Relaxed structures from a DFT study of these cases:
- the reaction O-H* + Hf(NMe2)4 → O-Hf(NMe2)3* + HNMe2 (Hf(NMe2)4 = tetrakis(dimethylamido)hafnium) at a full inhibitor layer of acetic acid (bound by AcOH + OH* → C2H3O2* + H2O; 3.4 per nm²), less one molecule per cell, on amorphous SiO2 with 4.1 OH per nm²
- tetrakis(dimethylamido)hafnium adsorbed on a full inhibitor layer of acetic acid (bound by AcOH + OH* → C2H3O2* + H2O; 3.4 per nm²), less one molecule per cell, on amorphous SiO2 with 4.1 OH per nm²
- the reaction [C2H3O2]* + Hf(NMe2)4 → NMe2* + [C2H3O2]Hf(NMe2)3 (Hf(NMe2)4 = tetrakis(dimethylamido)hafnium) at a full inhibitor layer of acetic acid (bound by AcOH + OH* → C2H3O2* + H2O; 3.4 per nm²), less one molecule per cell, on amorphous SiO2 with 4.1 OH per nm²
- tetrakis(dimethylamido)hafnium adsorbed on a full inhibitor layer of acetic acid (bound by AcOH + OH* → C2H3O2* + H2O; 3.4 per nm²) on amorphous SiO2 with 4.1 OH per nm²
- the reaction [C2H3O2]* + Hf(NMe2)4 → NMe2* + [C2H3O2]Hf(NMe2)3 (Hf(NMe2)4 = tetrakis(dimethylamido)hafnium) at a full inhibitor layer of acetic acid (bound by AcOH + OH* → C2H3O2* + H2O; 3.4 per nm²) on amorphous SiO2 with 4.1 OH per nm²
- the reaction O-H* + Hf(NMe2)4 → O-Hf(NMe2)3* + HNMe2 (Hf(NMe2)4 = tetrakis(dimethylamido)hafnium) at a full inhibitor layer of acetic acid (bound by AcOH + OH* → C2H3O2* + H2O; 3.4 per nm²) on amorphous SiO2 with 4.1 OH per nm²

They can include metastable forms and reference structures, such as a clean host or a free molecule. Learned potentials proposed many of the starting structures, and made any amorphous part.

A slab (C10H22O65Si29), relaxed in r2SCAN+rVV10 with the first 34 atoms held:
126
Lattice="12.0481 0 0 -0.1842 12.0409 0 0 0 27.5" pbc="T T F"
H 6.495 8.504 6
H 1.397 2.37 6.221
H 5.891 4.253 6.189
H 11.44 11.547 6.235
O 0.269 11.591 6.618
O 0.771 2.226 6.933
O 8.161 3.645 7.092
H 10.633 4.226 7.212
Si 6.606 3.958 7.436
Si 6.571 8.685 7.449
Si 0.771 0.764 7.654
O 7.192 10.182 7.743
H 2.94 4.14 7.884
Si 9.444 3.98 8.027
O 5.941 2.668 8.148
O 7.549 7.546 8.092
O 5.076 8.57 8.086
O 2.237 0.405 8.21
O 6.488 5.182 8.481
O 9.145 0.083 8.704
O 11.695 0.874 8.784
O 9.067 5.368 8.81
O 3.884 10.753 8.875
O 9.703 2.679 8.951
Si 7.654 6.183 8.968
Si 7.948 10.878 9
Si 3.326 0.06 9.347
Si 10.2 1.178 9.301
Si 4.285 9.267 9.312
O 8.806 9.659 9.647
O 2.968 8.441 9.835
O 6.863 11.426 10.101
O 5.329 9.28 10.562
O 2.308 11.819 10.685
Si 3.002 4.298 9.331
O 2.993 5.894 9.462
O 4.472 1.165 9.66
Si 5.355 2.521 9.661
O 4.373 3.749 9.985
O 1.795 3.599 10.161
O 7.304 6.45 10.52
Si 2.851 7.023 10.577
O 6.53 2.642 10.786
O 10.324 1.091 10.908
Si 9.209 9.473 11.211
O 1.417 6.799 11.304
O 10.696 9.993 11.482
O 11.736 3.255 11.573
O 4.143 7.024 11.57
Si 1.306 3.312 11.683
O 9.005 7.962 11.719
Si 7.111 11.47 11.709
O 9.04 3.173 11.767
Si 10.448 2.358 11.923
Si 4.97 8.394 11.915
Si 7.594 2.458 11.988
Si 7.664 7.079 11.956
Si 2.003 0.292 12.136
O 7.887 0.872 12.087
O 8.214 10.381 12.09
O 1.979 1.926 12.223
O 0.308 11.83 12.299
O 6.408 7.966 12.519
O 1.692 4.577 12.655
O 5.882 11.202 12.733
Si 1.178 6.123 12.765
Si 11.434 10.615 12.777
O 3.971 9.223 12.877
O 7.976 5.95 13.056
O 2.763 11.594 13.228
O 0.273 9.379 13.322
O 10.689 1.833 13.43
O 11.709 6.149 13.352
O 7.108 2.839 13.491
O 1.938 7.179 13.756
Si 3.344 10.266 13.95
O 10.363 11.247 13.853
Si 1.146 8.488 14.356
Si 5.903 11.294 14.37
Si 10.223 0.687 14.452
Si 8.371 6.034 14.625
O 6.115 0.801 14.781
O 8.69 1.03 14.84
Si 7.306 1.872 14.782
O 9.674 6.993 14.772
Si 11.226 6.595 14.857
O 2.279 9.491 14.903
O 7.194 10.425 14.915
O 4.537 10.687 14.944
O 5.643 5.292 14.962
O 0.992 0.35 15.209
O 8.806 4.622 15.238
O 0.064 7.86 15.389
C 5.915 6.354 15.469
O 7.183 6.836 15.464
H 4.506 2.765 15.786
H 8.194 4.106 15.789
O 11.548 5.281 15.804
H 9.493 9.787 15.79
O 10.963 0.792 15.931
H 5.12 8.295 15.886
H 3.942 6.947 15.978
C 0.22 0.482 16.126
O 7.21 2.76 16.154
C 4.964 7.256 16.178
C 7.528 10.491 16.244
H 8.463 8.637 16.609
C 8.74 9.693 16.571
C 4.867 2.614 16.805
H 4.952 1.539 16.966
C 6.198 3.264 16.96
O 6.865 11.132 17.019
C 11.047 5.236 17.071
H 10.644 3.166 17.164
H 5.166 7.187 17.25
H 4.176 3.061 17.513
H 9.126 9.993 17.541
C 0.553 0.298 17.57
H 0.244 3.596 17.598
O 10.503 6.186 17.57
H 1.63 0.297 17.706
C 11.25 3.899 17.701
O 6.478 4.154 17.706
H -0.031 11.372 17.887
H 0.073 1.06 18.182
H 10.956 3.931 18.746

A slab (C18H46HfN4O65Si29), relaxed in r2SCAN+rVV10 with the first 34 atoms held:
163
Lattice="12.0481 0 0 -0.1842 12.0409 0 0 0 30" pbc="T T F"
H 6.495 8.504 6
H 1.397 2.37 6.221
H 5.891 4.253 6.189
H 11.44 11.547 6.236
O 0.269 11.591 6.618
O 0.771 2.226 6.933
O 8.161 3.645 7.092
H 10.633 4.226 7.212
Si 6.606 3.958 7.436
Si 6.571 8.685 7.449
Si 0.771 0.764 7.654
O 7.192 10.182 7.744
H 2.94 4.14 7.884
Si 9.444 3.98 8.027
O 5.941 2.668 8.148
O 7.549 7.546 8.092
O 5.076 8.57 8.086
O 2.237 0.405 8.21
O 6.488 5.182 8.481
O 9.145 0.083 8.704
O 11.695 0.874 8.784
O 9.067 5.368 8.81
O 3.884 10.753 8.875
O 9.703 2.679 8.951
Si 7.654 6.183 8.968
Si 7.948 10.878 9.001
Si 3.326 0.06 9.346
Si 10.2 1.178 9.301
Si 4.285 9.267 9.312
O 8.806 9.659 9.647
O 2.968 8.441 9.835
O 6.863 11.426 10.101
O 5.329 9.28 10.562
O 2.308 11.819 10.685
Si 2.995 4.299 9.329
O 2.989 5.893 9.473
O 4.476 1.162 9.661
Si 5.357 2.52 9.669
O 4.363 3.743 9.989
O 1.771 3.601 10.138
O 7.302 6.443 10.522
Si 2.844 7.026 10.584
O 6.51 2.642 10.829
O 10.326 1.096 10.906
Si 9.206 9.466 11.209
O 1.415 6.806 11.318
O 10.696 9.983 11.459
O 11.723 3.264 11.598
O 4.136 7.027 11.58
Si 1.295 3.319 11.662
O 9.001 7.956 11.716
Si 7.115 11.469 11.71
O 9.031 3.17 11.802
Si 10.441 2.348 11.934
Si 4.963 8.398 11.914
Si 7.592 2.441 12.022
Si 7.659 7.078 11.958
Si 1.995 0.301 12.126
O 7.916 0.863 12.07
O 8.208 10.37 12.092
O 1.97 1.934 12.197
O 0.302 11.831 12.27
O 6.401 7.969 12.514
O 1.715 4.575 12.631
Si 11.469 10.582 12.74
Si 1.19 6.119 12.779
O 5.888 11.249 12.751
O 3.964 9.249 12.856
O 7.968 5.962 13.073
O 0.347 9.355 13.225
O 2.757 11.62 13.224
O 10.686 1.785 13.425
O 11.729 6.102 13.376
O 7.127 2.758 13.557
O 1.95 7.173 13.772
Si 3.329 10.286 13.935
O 10.429 11.181 13.861
H 4.204 3.448 14.267
Si 1.151 8.492 14.341
Si 10.279 0.617 14.45
Si 5.912 11.256 14.39
H 2.504 3.06 14.496
H 11.927 3.821 14.601
Si 8.403 6.111 14.635
O 8.738 0.895 14.846
Si 7.382 1.791 14.842
O 9.722 7.039 14.754
O 6.192 0.72 14.942
C 3.497 2.922 14.915
Si 11.271 6.566 14.895
O 2.264 9.519 14.889
O 7.198 10.342 14.861
O 4.518 10.697 14.932
H 3.752 1.867 14.963
H 4.977 8.208 15.01
O 1.061 0.654 15.092
O 8.793 4.724 15.314
O 5.841 5.235 15.364
O 7.212 6.999 15.391
O 0.028 7.933 15.354
C 5.985 6.431 15.493
H 9.323 9.214 15.524
C 11.782 3.957 15.672
H 8.111 4.154 15.711
H 3.938 6.928 15.719
C 4.906 7.417 15.754
O 11.034 0.774 15.921
C 0.334 0.778 16.048
H 10.898 3.384 15.974
N 11.625 5.355 16.003
O 7.351 2.724 16.179
H 0.615 3.556 16.189
C 7.46 10.068 16.173
C 3.567 3.552 16.255
C 8.868 9.643 16.409
O 3.044 4.692 16.477
H 5.057 7.9 16.722
H 9.436 10.534 16.696
H 1.852 6.683 17.031
O 6.625 10.217 17.029
O 4.163 2.974 17.224
H 8.899 8.944 17.243
C 11.314 5.557 17.41
H 2.633 8.241 17.38
C 0.782 0.938 17.462
H 1.848 1.151 17.491
C 7.62 2.439 17.516
H 11.203 6.62 17.632
H 7.167 0.373 17.703
H 10.389 5.035 17.686
H 5.768 1.433 17.77
C 2.21 7.33 17.832
H 0.584 0.007 17.999
H 0.214 1.727 17.956
H 0.083 5.173 18.034
C 6.807 1.332 18.084
O 8.438 3.099 18.084
H 6.188 6.44 18.06
H 1.337 7.651 18.422
H 7.561 5.4 18.484
Hf 3.834 4.714 18.565
N 3.179 6.646 18.661
C 6.636 5.854 18.866
H 6.902 1.337 19.167
H 4.174 8.422 19.261
N 5.702 4.858 19.357
H 3.772 2.004 19.625
H 6.913 6.565 19.659
C 3.68 7.537 19.694
N 2.648 3.766 19.897
H 2.078 1.731 20.044
C 2.943 2.385 20.229
H 7.183 3.681 20.302
H 4.401 7.027 20.336
H 2.862 7.905 20.332
H 1.348 5.321 20.416
H 0.61 3.708 20.457
C 6.225 4.172 20.521
C 1.53 4.275 20.663
H 5.523 3.413 20.872
H 3.216 2.272 21.289
H 6.401 4.872 21.352
H 1.719 4.205 21.744

A slab (C10H25NO63Si29), relaxed in r2SCAN+rVV10 with the first 34 atoms held:
128
Lattice="12.0481 0 0 -0.1842 12.0409 0 0 0 30" pbc="T T F"
H 6.495 8.504 6
H 1.397 2.37 6.221
H 5.891 4.253 6.189
H 11.44 11.547 6.235
O 0.269 11.591 6.618
O 0.771 2.226 6.933
O 8.161 3.645 7.092
H 10.633 4.226 7.212
Si 6.606 3.958 7.436
Si 6.571 8.685 7.449
Si 0.771 0.764 7.654
O 7.192 10.182 7.744
H 2.94 4.14 7.884
Si 9.444 3.98 8.027
O 5.941 2.668 8.148
O 7.549 7.546 8.092
O 5.076 8.57 8.086
O 2.237 0.405 8.21
O 6.488 5.182 8.481
O 9.145 0.083 8.704
O 11.695 0.874 8.784
O 9.067 5.368 8.81
O 3.884 10.753 8.875
O 9.703 2.679 8.951
Si 7.654 6.183 8.968
Si 7.948 10.878 9.001
Si 3.326 0.06 9.346
Si 10.2 1.178 9.301
Si 4.285 9.267 9.312
O 8.806 9.659 9.647
O 2.968 8.441 9.835
O 6.863 11.426 10.101
O 5.329 9.28 10.562
O 2.308 11.819 10.685
Si 2.998 4.301 9.332
O 2.987 5.895 9.469
O 4.472 1.165 9.66
Si 5.353 2.522 9.66
O 4.37 3.749 9.984
O 1.79 3.601 10.161
O 7.316 6.449 10.524
Si 2.848 7.025 10.585
O 6.529 2.646 10.785
O 10.327 1.091 10.907
Si 9.213 9.48 11.21
O 1.418 6.802 11.318
O 10.699 10.012 11.467
O 11.743 3.253 11.596
O 4.144 7.026 11.573
Si 1.315 3.316 11.687
O 9.016 7.971 11.719
Si 7.112 11.473 11.708
O 9.044 3.175 11.764
Si 10.449 2.354 11.922
Si 4.976 8.392 11.917
Si 7.597 2.46 11.984
Si 7.68 7.082 11.959
Si 2.007 0.299 12.135
O 7.891 0.874 12.08
O 8.215 10.384 12.091
O 1.995 1.933 12.224
O 0.305 11.856 12.296
O 6.415 7.96 12.519
O 1.705 4.58 12.659
O 5.881 11.211 12.731
Si 1.175 6.124 12.78
Si 11.445 10.624 12.761
O 3.981 9.224 12.882
O 8.021 5.963 13.061
O 2.765 11.596 13.224
O 0.309 9.397 13.276
O 10.676 1.817 13.426
O 11.707 6.122 13.37
O 7.113 2.838 13.489
O 1.924 7.188 13.773
O 10.371 11.233 13.849
Si 3.343 10.269 13.949
Si 10.217 0.668 14.448
Si 1.135 8.51 14.352
Si 5.897 11.303 14.367
H 11.789 3.793 14.591
Si 8.429 6.016 14.629
O 6.11 0.809 14.784
O 8.684 1.009 14.836
Si 7.31 1.87 14.779
O 9.718 6.976 14.836
O 5.664 5.279 14.905
Si 11.288 6.561 14.91
O 2.277 9.504 14.904
O 7.188 10.431 14.911
O 4.535 10.695 14.944
O 1.001 0.408 15.206
O 8.862 4.584 15.198
C 5.943 6.329 15.43
O 0.025 7.936 15.375
O 7.221 6.781 15.481
H 4.529 2.864 15.716
C 11.836 3.949 15.666
H 8.27 4.077 15.776
H 5.177 8.285 15.834
H 9.494 9.793 15.776
O 10.959 0.792 15.925
H 3.964 6.966 15.861
H 0.734 3.524 16.029
N 11.77 5.358 15.987
C 0.237 0.604 16.118
H 11.006 3.397 16.121
C 4.984 7.248 16.108
O 7.225 2.761 16.151
C 7.527 10.494 16.236
H 8.447 8.632 16.554
C 8.737 9.685 16.551
C 4.863 2.702 16.743
H 4.902 1.625 16.91
C 6.214 3.304 16.926
O 6.876 11.136 17.02
H 5.137 7.163 17.187
H 4.173 3.178 17.433
C 11.734 5.609 17.418
H 9.118 9.963 17.529
C 0.607 0.679 17.563
H 11.727 6.68 17.621
H 1.669 0.492 17.688
O 6.504 4.187 17.677
H 0.344 1.665 17.95
H 0.575 5.183 17.898
H 10.847 5.159 17.883
H -0.163 11.993 18.128

A molecule (C8H21HfN3O2), relaxed in r2SCAN+rVV10:
35
C8H21HfN3O2
C -0.945 -1.796 -3.762
C -0.618 -1.159 -2.453
O -1.069 -0.006 -2.167
O 0.114 -1.749 -1.597
H -0.501 -2.784 -3.836
H -0.582 -1.158 -4.569
H -2.029 -1.858 -3.868
Hf -0.052 -0.061 -0.172
C 2.644 1.523 0.021
N 1.953 0.252 -0.022
C 2.876 -0.854 0.142
H 1.944 2.348 -0.119
H 3.164 1.673 0.98
H 3.405 1.59 -0.771
H 3.378 -0.828 1.121
H 3.658 -0.838 -0.63
H 2.359 -1.813 0.055
C -0.489 2.301 1.385
N -0.875 1.764 0.092
C -1.727 2.66 -0.648
H 0.16 1.596 1.925
H -1.361 2.492 2.027
H 0.07 3.242 1.288
H -1.99 2.219 -1.608
H -2.656 2.876 -0.099
H -1.232 3.624 -0.833
C -1.834 -0.818 2.292
N -0.803 -1.188 1.346
C -0.261 -2.499 1.646
H -2.254 0.157 2.044
H -2.656 -1.548 2.291
H -1.445 -0.772 3.321
H -1.049 -3.265 1.641
H 0.481 -2.798 0.901
H 0.221 -2.528 2.634

A slab (C16H44HfN4O64Si29), relaxed in r2SCAN+rVV10 with the first 34 atoms held:
158
Lattice="12.0481 0 0 -0.1842 12.0409 0 0 0 30" pbc="T T F"
H 6.495 8.504 6
H 1.397 2.37 6.221
H 5.891 4.253 6.189
H 11.44 11.547 6.236
O 0.269 11.591 6.618
O 0.771 2.226 6.933
O 8.161 3.645 7.092
H 10.633 4.226 7.212
Si 6.606 3.958 7.436
Si 6.571 8.685 7.449
Si 0.771 0.764 7.654
O 7.192 10.182 7.744
H 2.94 4.14 7.884
Si 9.444 3.98 8.027
O 5.941 2.668 8.148
O 7.549 7.546 8.092
O 5.076 8.57 8.086
O 2.237 0.405 8.21
O 6.488 5.182 8.481
O 9.145 0.083 8.704
O 11.695 0.874 8.784
O 9.067 5.368 8.81
O 3.884 10.753 8.875
O 9.703 2.679 8.951
Si 7.654 6.183 8.968
Si 7.948 10.878 9.001
Si 3.326 0.06 9.346
Si 10.2 1.178 9.301
Si 4.285 9.267 9.312
O 8.806 9.659 9.647
O 2.968 8.441 9.835
O 6.863 11.426 10.101
O 5.329 9.28 10.562
O 2.308 11.819 10.685
Si 2.996 4.301 9.33
O 2.986 5.894 9.485
O 4.47 1.166 9.662
Si 5.35 2.524 9.656
O 4.368 3.752 9.985
O 1.788 3.578 10.133
O 7.308 6.468 10.517
Si 2.839 7.029 10.595
O 6.532 2.659 10.769
O 10.34 1.099 10.904
Si 9.208 9.489 11.215
O 1.413 6.798 11.334
O 10.69 10.025 11.48
O 11.739 3.281 11.57
O 4.136 7.042 11.589
O 9.047 3.178 11.75
Si 1.31 3.317 11.664
O 9.016 7.976 11.737
Si 7.107 11.484 11.712
Si 10.459 2.366 11.923
Si 4.974 8.409 11.923
Si 7.603 2.465 11.961
Si 7.675 7.092 11.953
Si 2.015 0.298 12.134
O 7.9 0.885 12.053
O 8.198 10.381 12.094
O 1.974 1.927 12.208
O 0.335 11.817 12.356
O 6.412 7.958 12.524
O 1.752 4.573 12.615
Si 1.219 6.104 12.806
Si 11.433 10.603 12.793
O 5.884 11.258 12.754
O 3.997 9.254 12.893
O 7.991 5.924 13.015
O 2.773 11.632 13.249
O 0.24 9.337 13.316
O 10.729 1.811 13.403
O 11.751 6.076 13.413
O 7.072 2.852 13.453
O 1.965 7.215 13.745
H 5.745 4.84 13.791
O 10.4 11.24 13.885
Si 3.357 10.294 13.964
H 5.018 6.383 14.22
Si 1.147 8.491 14.36
Si 5.899 11.364 14.396
Si 10.276 0.694 14.474
Si 8.571 5.687 14.498
O 9.249 4.233 14.565
C 5.242 5.379 14.59
Si 7.362 1.902 14.749
O 6.131 0.869 14.816
O 8.703 1.004 14.75
H 4.305 4.895 14.858
Si 11.278 6.528 14.914
O 9.688 6.811 14.878
O 2.249 9.543 14.881
O 7.166 10.456 14.934
O 4.533 10.744 14.961
H 9.476 3.868 15.449
O 0.07 7.839 15.396
O 1.553 4.899 15.517
O 7.388 5.885 15.625
C 6.106 5.513 15.798
H 9.542 9.778 15.801
O 11.087 0.814 15.865
O 7.302 2.786 16.128
O 11.481 5.355 16.068
C 7.606 10.531 16.226
C 0.624 4.741 16.274
H 4.091 7.995 16.337
H 8.387 8.562 16.294
H 10.755 1.489 16.471
C 8.72 9.582 16.492
H 3.385 6.376 16.55
O 9.374 2.984 16.949
O 5.697 5.357 16.925
H 3.96 3.595 16.969
C 3.518 7.348 17.028
O 7.119 11.3 17.016
C 8.195 2.736 17.149
H 2.521 7.809 17.119
H 0.869 2.858 17.191
H 4.829 2.143 17.501
C 0.647 3.883 17.494
H 9.053 9.675 17.521
C 4.116 2.924 17.815
H 3.166 2.405 18.011
H 11.754 3.92 18.035
H 1.473 4.208 18.13
H 8.62 6.787 18.228
H 7.166 1.373 18.346
N 4.154 7.226 18.313
H 7.103 7.699 18.302
C 7.588 2.378 18.44
H 4.718 9.268 18.413
H 6.742 3.055 18.638
C 7.808 7.114 18.901
N 4.569 3.642 18.99
C 4.177 8.506 18.997
H 8.322 2.418 19.238
Hf 5.151 5.641 19.186
H 3.161 8.895 19.167
N 7.14 5.997 19.525
H 8.256 7.794 19.643
H 8.875 4.809 19.79
H 5.188 1.864 19.977
H 4.666 8.419 19.97
C 4.55 2.749 20.137
H 3.536 2.369 20.334
C 8.033 5.236 20.363
H 2.649 5.227 20.57
H 7.503 4.411 20.847
H 4.897 3.263 21.035
N 4.562 5.901 21.128
H 8.476 5.855 21.159
C 3.176 5.626 21.444
H 2.64 6.533 21.765
H 6.289 6.675 22.013
H 3.076 4.885 22.253
C 5.255 6.442 22.271
H 4.78 7.368 22.635
H 5.262 5.739 23.119

A slab (C16H44HfN4O64Si29), relaxed in r2SCAN+rVV10 with the first 34 atoms held:
158
Lattice="12.0481 0 0 -0.1842 12.0409 0 0 0 30" pbc="T T F"
H 6.495 8.504 6
H 1.397 2.37 6.221
H 5.891 4.253 6.189
H 11.44 11.547 6.236
O 0.269 11.591 6.618
O 0.771 2.226 6.933
O 8.161 3.645 7.092
H 10.633 4.226 7.212
Si 6.606 3.958 7.436
Si 6.571 8.685 7.449
Si 0.771 0.764 7.654
O 7.192 10.182 7.744
H 2.94 4.14 7.884
Si 9.444 3.98 8.027
O 5.941 2.668 8.148
O 7.549 7.546 8.092
O 5.076 8.57 8.086
O 2.237 0.405 8.21
O 6.488 5.182 8.481
O 9.145 0.083 8.704
O 11.695 0.874 8.784
O 9.067 5.368 8.81
O 3.884 10.753 8.875
O 9.703 2.679 8.951
Si 7.654 6.183 8.968
Si 7.948 10.878 9.001
Si 3.326 0.06 9.346
Si 10.2 1.178 9.301
Si 4.285 9.267 9.312
O 8.806 9.659 9.647
O 2.968 8.441 9.835
O 6.863 11.426 10.101
O 5.329 9.28 10.562
O 2.308 11.819 10.685
Si 3 4.299 9.328
O 3.008 5.894 9.469
O 4.473 1.163 9.663
Si 5.352 2.522 9.657
O 4.367 3.745 9.988
O 1.787 3.584 10.133
O 7.31 6.463 10.52
Si 2.847 7.023 10.582
O 6.538 2.665 10.763
O 10.342 1.103 10.905
Si 9.205 9.486 11.216
O 1.417 6.776 11.305
O 10.69 10.011 11.487
O 11.741 3.284 11.579
O 4.136 7.04 11.587
Si 1.313 3.315 11.664
O 9.009 7.975 11.74
Si 7.107 11.488 11.712
O 9.049 3.179 11.767
Si 10.462 2.365 11.931
Si 4.972 8.408 11.922
O 7.897 0.891 12.047
Si 7.6 2.471 11.965
Si 7.671 7.088 11.956
Si 2.004 0.291 12.132
O 8.197 10.383 12.094
O 1.967 1.921 12.207
O 0.327 11.804 12.358
O 6.408 7.956 12.526
O 1.771 4.566 12.617
Si 1.238 6.101 12.783
Si 11.42 10.598 12.805
O 5.885 11.263 12.755
O 3.999 9.257 12.891
O 7.986 5.931 13.031
O 2.759 11.625 13.249
O 10.739 1.807 13.411
O 7.048 2.86 13.449
O 11.777 6.059 13.397
O 0.219 9.336 13.354
O 1.978 7.229 13.705
O 10.375 11.241 13.88
Si 3.352 10.292 13.962
H 5.654 4.641 14.123
H 5.152 6.318 14.182
Si 1.154 8.479 14.363
Si 5.888 11.381 14.394
Si 10.249 0.692 14.472
Si 8.578 5.708 14.511
O 9.189 4.225 14.595
O 8.677 1.024 14.716
O 6.103 0.886 14.811
Si 7.337 1.916 14.751
C 5.241 5.408 14.78
Si 11.32 6.489 14.907
O 9.737 6.793 14.867
O 2.259 9.529 14.888
O 7.132 10.469 14.966
O 4.522 10.76 14.956
H 4.259 5.119 15.147
O 0.114 7.788 15.411
H 9.463 3.868 15.464
O 1.64 5.004 15.552
O 7.43 5.997 15.649
H 9.098 9.114 15.637
O 11.027 0.8 15.882
C 6.158 5.674 15.922
O 11.511 5.258 16.002
O 7.248 2.784 16.147
C 0.671 4.667 16.19
C 7.65 10.573 16.229
H 3.598 7.552 16.411
H 10.621 1.417 16.506
C 8.6 9.469 16.535
H 0.52 2.631 16.663
O 9.335 2.886 16.953
H 8.029 8.634 16.963
O 7.338 11.467 16.975
O 5.808 5.659 17.083
H 5.107 9.446 17.113
C 8.141 2.741 17.167
C 0.643 3.575 17.202
H 9.318 9.804 17.279
C 3.378 7.433 17.488
H 3.11 6.385 17.646
H 1.599 3.536 17.719
H 2.485 8.041 17.699
H 4.039 4.174 17.796
H 11.862 3.688 17.896
H 9.401 6.529 17.934
H 8.257 5.195 18.08
C 4.845 9.208 18.156
N 4.493 7.817 18.318
H 4.015 9.878 18.431
H 6.945 1.63 18.479
C 7.521 2.557 18.49
H 4.57 2.688 18.597
C 8.73 6.004 18.636
H 6.809 3.379 18.687
C 4.21 3.717 18.772
H 5.701 9.468 18.786
N 7.737 6.892 19.196
H 9.047 8.555 19.245
H 8.284 2.532 19.263
H 3.237 3.618 19.283
Hf 5.703 6.488 19.285
H 9.373 5.552 19.411
N 5.138 4.493 19.563
C 8.383 7.978 19.906
H 7.643 8.662 20.325
H 9.009 7.612 20.736
H 5.669 2.839 20.776
H 3.683 8.351 20.783
C 5.305 3.876 20.866
N 5.436 7.269 21.162
H 4.359 3.834 21.429
H 6.025 4.425 21.475
C 4.349 8.113 21.613
H 7.184 6.38 21.926
H 4.72 9.059 22.039
C 6.329 6.971 22.263
H 3.756 7.624 22.4
H 6.727 7.891 22.719
H 5.823 6.409 23.064

A slab (C16H44HfN4O64Si29), relaxed in r2SCAN+rVV10 with the first 34 atoms held:
158
Lattice="12.0481 0 0 -0.1842 12.0409 0 0 0 30" pbc="T T F"
H 6.495 8.504 6
H 1.397 2.37 6.221
H 5.891 4.253 6.189
H 11.44 11.547 6.236
O 0.269 11.591 6.618
O 0.771 2.226 6.933
O 8.161 3.645 7.092
H 10.633 4.226 7.212
Si 6.606 3.958 7.436
Si 6.571 8.685 7.449
Si 0.771 0.764 7.654
O 7.192 10.182 7.744
H 2.94 4.14 7.884
Si 9.444 3.98 8.027
O 5.941 2.668 8.148
O 7.549 7.546 8.092
O 5.076 8.57 8.086
O 2.237 0.405 8.21
O 6.488 5.182 8.481
O 9.145 0.083 8.704
O 11.695 0.874 8.784
O 9.067 5.368 8.81
O 3.884 10.753 8.875
O 9.703 2.679 8.951
Si 7.654 6.183 8.968
Si 7.948 10.878 9.001
Si 3.326 0.06 9.346
Si 10.2 1.178 9.301
Si 4.285 9.267 9.312
O 8.806 9.659 9.647
O 2.968 8.441 9.835
O 6.863 11.426 10.101
O 5.329 9.28 10.562
O 2.308 11.819 10.685
Si 3.001 4.297 9.327
O 3.008 5.893 9.465
O 4.473 1.163 9.663
Si 5.351 2.522 9.653
O 4.369 3.746 9.989
O 1.791 3.576 10.13
O 7.32 6.454 10.526
Si 2.846 7.022 10.577
O 6.552 2.667 10.738
O 10.339 1.104 10.908
Si 9.196 9.487 11.222
O 1.409 6.779 11.288
O 10.677 10.019 11.507
O 11.744 3.283 11.569
O 4.132 7.038 11.584
Si 1.315 3.314 11.661
O 9.007 7.974 11.747
Si 7.1 11.494 11.709
O 9.052 3.183 11.767
Si 10.465 2.369 11.93
Si 7.599 2.481 11.949
Si 4.972 8.403 11.922
O 7.888 0.898 12.049
Si 7.673 7.08 11.966
Si 1.999 0.288 12.133
O 8.181 10.382 12.096
O 1.967 1.92 12.212
O 0.316 11.815 12.356
O 6.404 7.947 12.526
O 1.766 4.573 12.607
O 5.864 11.271 12.733
Si 1.228 6.108 12.767
Si 11.401 10.621 12.822
O 4.001 9.25 12.895
O 7.987 5.934 13.057
O 2.742 11.608 13.25
O 10.746 1.829 13.416
O 7.017 2.898 13.411
O 11.766 6.066 13.378
O 0.2 9.369 13.394
O 1.96 7.243 13.684
O 10.351 11.279 13.887
Si 3.35 10.281 13.966
H 5.655 4.771 14.102
H 5.041 6.386 14.426
Si 1.145 8.482 14.369
Si 5.87 11.408 14.369
Si 10.213 0.732 14.476
Si 8.574 5.7 14.539
O 9.169 4.209 14.639
O 8.645 1.093 14.693
Si 7.289 1.961 14.72
O 6.065 0.916 14.763
C 5.232 5.408 14.88
Si 11.326 6.471 14.9
O 9.742 6.776 14.888
O 2.271 9.508 14.9
O 7.134 10.525 14.942
O 4.522 10.768 14.951
H 4.294 5 15.251
O 0.116 7.77 15.414
H 9.391 3.863 15.528
O 1.689 5.029 15.542
O 7.437 5.987 15.691
H 9.313 9.394 15.801
O 10.955 0.837 15.907
O 11.546 5.213 15.955
C 6.193 5.601 15.999
O 7.157 2.844 16.093
C 0.718 4.646 16.149
C 7.648 10.648 16.202
H 10.506 1.404 16.548
H 7.925 8.587 16.521
C 8.525 9.501 16.549
H 0.454 2.607 16.566
H 5.24 8.714 16.596
O 7.389 11.589 16.909
H 4.292 7.272 17.024
O 9.164 2.886 17.077
C 0.686 3.521 17.122
C 7.962 2.717 17.186
O 5.889 5.492 17.168
C 4.722 8.193 17.423
H 8.948 9.636 17.541
H 1.667 3.401 17.575
H 8.789 7.025 17.748
H 3.881 8.845 17.708
H 11.961 3.668 17.874
H 9.814 5.587 17.854
H 3.684 4.879 18.102
H 6.62 1.499 18.233
C 7.219 2.392 18.417
C 9.247 6.325 18.446
N 5.597 7.937 18.546
H 6.36 9.922 18.533
H 3.878 3.179 18.56
H 6.53 3.22 18.645
C 3.806 4.209 18.956
H 9.984 6.88 19.052
H 7.901 2.237 19.247
C 5.909 9.19 19.218
N 8.244 5.688 19.266
Hf 6.245 6.162 19.406
H 2.882 4.253 19.556
H 5.004 9.662 19.635
H 9.424 3.976 19.667
N 4.96 4.568 19.746
H 6.605 9.029 20.043
C 8.861 4.764 20.192
H 5.208 2.662 20.654
H 8.11 4.28 20.824
C 5.054 3.723 20.919
H 9.573 5.273 20.863
N 6.354 6.775 21.359
H 4.135 3.767 21.524
H 8.401 7.198 21.476
H 5.883 4.038 21.557
H 4.278 6.543 21.591
C 5.141 6.946 22.13
C 7.494 7.295 22.075
H 4.938 8.008 22.345
H 7.368 8.363 22.324
H 7.656 6.769 23.03
H 5.199 6.428 23.101
